Relaxed crystal structures

Sc2Pt (Pnma), relaxed in PBE:
{"group": "Pnma", "cell": {"a": 6.626, "b": 4.521, "c": 8.242}, "sites": [["Sc", "4c", 0.0135, 0.25, 0.1737], ["Sc", "4c", 0.148, 0.25, 0.5767], ["Pt", "4c", 0.2409, 0.25, 0.9025]]}

YPtAl (Pnma), relaxed in PBE:
{"group": "Pnma", "cell": {"a": 6.935, "b": 4.44, "c": 7.737}, "sites": [["Y", "4c", 0.026, 0.25, 0.1835], ["Al", "4c", 0.1489, 0.25, 0.5661], ["Pt", "4c", 0.2757, 0.25, 0.887]]}

YPtSi (Pnma), relaxed in PBE:
{"group": "Pnma", "cell": {"a": 7.015, "b": 4.297, "c": 7.487}, "sites": [["Y", "4c", -0.0027, 0.25, 0.2008], ["Pt", "4c", 0.1986, 0.25, 0.5842], ["Si", "4c", 0.3127, 0.25, 0.9115]]}

TmPtSi (Pnma), relaxed in PBE:
{"group": "Pnma", "cell": {"a": 6.902, "b": 4.264, "c": 7.44}, "sites": [["Tm", "4c", -0.003, 0.25, 0.201], ["Pt", "4c", 0.2, 0.25, 0.5843], ["Si", "4c", 0.3119, 0.25, 0.9108]]}

ZrPtSi (Pnma), relaxed in PBE:
{"group": "Pnma", "cell": {"a": 6.647, "b": 3.926, "c": 7.61}, "sites": [["Zr", "4c", 0.0249, 0.25, 0.1779], ["Pt", "4c", 0.1459, 0.25, 0.5642], ["Si", "4c", 0.2632, 0.25, 0.8779]]}

LuPtAl (Pnma), relaxed in PBE:
{"group": "Pnma", "cell": {"a": 6.776, "b": 4.378, "c": 7.715}, "sites": [["Lu", "4c", 0.0269, 0.25, 0.1817], ["Al", "4c", 0.1475, 0.25, 0.5633], ["Pt", "4c", 0.2702, 0.25, 0.883]]}

TbPtSi (Pnma), relaxed in PBE:
{"group": "Pnma", "cell": {"a": 7.052, "b": 4.307, "c": 7.49}, "sites": [["Tb", "4c", -0.0036, 0.25, 0.2], ["Pt", "4c", 0.1985, 0.25, 0.5849], ["Si", "4c", 0.3139, 0.25, 0.912]]}

LaPtAl (Pnma), relaxed in PBE:
{"group": "Pnma", "cell": {"a": 7.311, "b": 4.567, "c": 7.896}, "sites": [["La", "4c", 0.0355, 0.25, 0.1792], ["Al", "4c", 0.1428, 0.25, 0.5671], ["Pt", "4c", 0.2866, 0.25, 0.8862]]}

HfPtAl (Pnma), relaxed in PBE:
{"group": "Pnma", "cell": {"a": 6.692, "b": 4.194, "c": 7.56}, "sites": [["Hf", "4c", 0.014, 0.25, 0.1844], ["Al", "4c", 0.1508, 0.25, 0.5714], ["Pt", "4c", 0.2623, 0.25, 0.8965]]}

TmPtAl (Pnma), relaxed in PBE:
{"group": "Pnma", "cell": {"a": 6.82, "b": 4.388, "c": 7.734}, "sites": [["Tm", "4c", 0.0281, 0.25, 0.1815], ["Al", "4c", 0.1461, 0.25, 0.5636], ["Pt", "4c", 0.27, 0.25, 0.8834]]}

Tm2Pt (Pnma), relaxed in PBE:
{"group": "Pnma", "cell": {"a": 7.064, "b": 4.718, "c": 8.665}, "sites": [["Tm", "4c", 0.011, 0.25, 0.1673], ["Tm", "4c", 0.1438, 0.25, 0.5792], ["Pt", "4c", 0.2411, 0.25, 0.9052]]}
